Crystal record: NaBaSF (P4/nmm)

This crystal was modelled from NaBaTeF (P4/nmm; itself a constructed crystal) by replacing Te by S.

The geometry is from r2SCAN (our DFT code, 500 eV cutoff) under symmetry constraints. Single-point runs followed with G0W0@HSE06 (VASP). Values from PBEsol (VASP) follow a separate relaxation.

Computing times, on virtual CPUs of a shared AMD EPYC server
Method | k-points | One run
r2SCAN (our DFT code) | 5×5×2 | 26 s on 1 CPU
PBEsol (VASP) | 5×5×2 | not given
r2SCAN+D3(BJ)-ATM (our DFT code) | 5×5×2 | 11 s on 1 CPU
HSE06 (VASP) | 3×3×1 | not given
DD-PBE0 (VASP) | 3×3×1 | not given
G0W0@HSE06 (VASP) | 3×3×2 | not given
QSGW (VASP) | 2×2×1 | not given
G0W0+BSE (VASP) | 7×7×3 | not given
One run is the wall time to compute the 8-atom cell from scratch, at fixed geometry with those k-points, plus any analysis of its bands, orbitals and charges, which differs between methods. One run of DD-PBE0 (VASP) leaves out the run for its permittivity. The time of a method with +BSE in its name includes its semilocal bands and screening, but not the run whose gap it borrows.

The G0W0@HSE06 gap is rough, as its basis and k-mesh aren't fully converged. The formation energy's elemental references include the S8 molecule.

Band gap (eV): r2SCAN gives 3.91, G0W0@HSE06 gives 5.58, PBEsol gives 3.26
Formation energy (eV/atom): r2SCAN gives −2.644, PBEsol gives −2.386
Volume per atom (Å³): r2SCAN gives 22.56, PBEsol gives 21.90
Mean static permittivity: r2SCAN gives 10.8, PBEsol gives 11.8
Bulk modulus (GPa): PBEsol gives 43

In r2SCAN the gap is direct; the valence edge is mainly S p; the conduction edge is mainly Na s, Ba s and S s. QSGW tends to overestimate gaps. The self-consistent QSGW in the program VASP gives a band gap of 5.93 eV. Excitons were added by the Bethe-Salpeter equation (G0W0+BSE, in VASP), on r2SCAN bands moved rigidly to the gap of G0W0@HSE06. In tests, such excitons' binding energies lay 10 to 90% above those of published calculations. The ions are held still. In a polar crystal their screening weakens the real binding, at times severalfold if it is well under 1 eV. The equation's k-mesh and limited bands can put its refractive index 5% off, or 10% near the absorption edge. Too narrow a borrowed gap puts the excitons too low by as much, and an index too high. In G0W0+BSE, the lowest direct exciton's binding energy is 0.66 eV, the lowest bright exciton's energy is 4.92 eV and the mean refractive index at 589 nm is 1.92. The binding energy counts from the smallest direct gap, and that exciton is bright.

At 0 K, r2SCAN finds no imaginary vibration at the zone centre.

The crystal is tetragonal (P4/nmm). Its primitive cell in JSON:
{"lattice_angstrom": [[4.3177, 0.0, 0.0], [0.0, 4.3177, 0.0], [0.0, 0.0, 9.6819]], "species": ["F", "F", "Na", "Na", "S", "S", "Ba", "Ba"], "fractional": [[0.0, 0.0, 0.5], [0.5, 0.5, 0.5], [0.0, 0.0, 0.0], [0.5, 0.5, 0.0], [0.5, 0.0, 0.8218], [0.0, 0.5, 0.1782], [0.5, 0.0, 0.3433], [0.0, 0.5, 0.6567]]}